Relaxed structures from a DFT study of gaseous Si(NMe2)3(OiPr); name: tris(dimethylamino)(isopropoxy)silane

They can include metastable forms and fragments. An ion may have rearranged or come apart. Learned potentials proposed many of the starting structures.

The neutral form of Si(NMe2)3(OiPr) (9 C, 25 H, 3 N, 1 O and 1 Si atoms, singlet), relaxed in ωB97X-D3(BJ):
39
pbc="F F F"
Si 0.031 -0.191 -0.376
C -2.246 1.314 -0.848
N -1.593 0.28 -0.072
C -2.307 -0.058 1.143
H -3.268 1.005 -1.141
H -2.34 2.264 -0.284
H -1.678 1.52 -1.765
H -1.777 -0.847 1.694
H -3.326 -0.427 0.917
H -2.417 0.815 1.817
C -0.928 -2.805 -0.111
N 0.13 -1.838 0.091
C 1.425 -2.45 0.324
H -0.688 -3.511 -0.931
H -1.1 -3.409 0.8
H -1.869 -2.298 -0.368
H 1.728 -3.106 -0.515
H 1.412 -3.069 1.242
H 2.196 -1.677 0.445
C 1.098 1.32 -2.476
N 0.458 0.111 -2.005
C -0.111 -0.704 -3.057
H 1.922 1.083 -3.175
H 0.391 1.984 -3.015
H 1.52 1.878 -1.63
H -0.92 -0.181 -3.605
H 0.659 -0.992 -3.797
H -0.534 -1.631 -2.641
C 0.401 2.355 1.997
C 1.004 0.963 1.851
C 2.363 0.845 2.53
O 1.167 0.656 0.468
H 1.073 3.105 1.549
H -0.569 2.411 1.481
H 0.248 2.611 3.058
H 0.32 0.226 2.312
H 2.764 -0.174 2.419
H 2.287 1.074 3.604
H 3.075 1.548 2.07

The cation of Si(NMe2)3(OiPr) (9 C, 25 H, 3 N, 1 O and 1 Si atoms, charge +1, doublet), relaxed in ωB97X-D3(BJ):
39
pbc="F F F"
Si -0.097 -0.2 0.138
C -2.37 -0.913 -1.311
N -0.995 -0.445 -1.315
C -0.329 -0.537 -2.606
H -2.969 -0.324 -2.026
H -2.427 -1.972 -1.623
H -2.814 -0.81 -0.313
H -0.862 0.086 -3.344
H 0.706 -0.185 -2.528
H -0.335 -1.578 -2.978
C -0.663 0.279 2.758
N -1.043 0.45 1.359
C -2.046 1.485 1.134
H 0.12 -0.49 2.857
H -0.27 1.217 3.187
H -1.53 -0.038 3.362
H -2.99 1.231 1.645
H -1.704 2.463 1.516
H -2.257 1.597 0.061
C 1.352 -2.587 -0.163
N 0.225 -1.912 0.455
C -0.801 -2.781 0.995
H 1.823 -3.255 0.578
H 1.009 -3.212 -1.007
H 2.088 -1.854 -0.512
H -0.351 -3.455 1.743
H -1.236 -3.411 0.198
H -1.594 -2.189 1.469
C 3.245 1.877 0.033
C 1.729 1.806 0.053
C 1.07 2.691 -0.994
O 1.355 0.421 -0.176
H 3.63 1.582 -0.956
H 3.677 1.209 0.792
H 3.58 2.904 0.243
H 1.36 2.085 1.055
H 1.406 2.411 -2.005
H 1.334 3.746 -0.824
H -0.029 2.611 -0.954
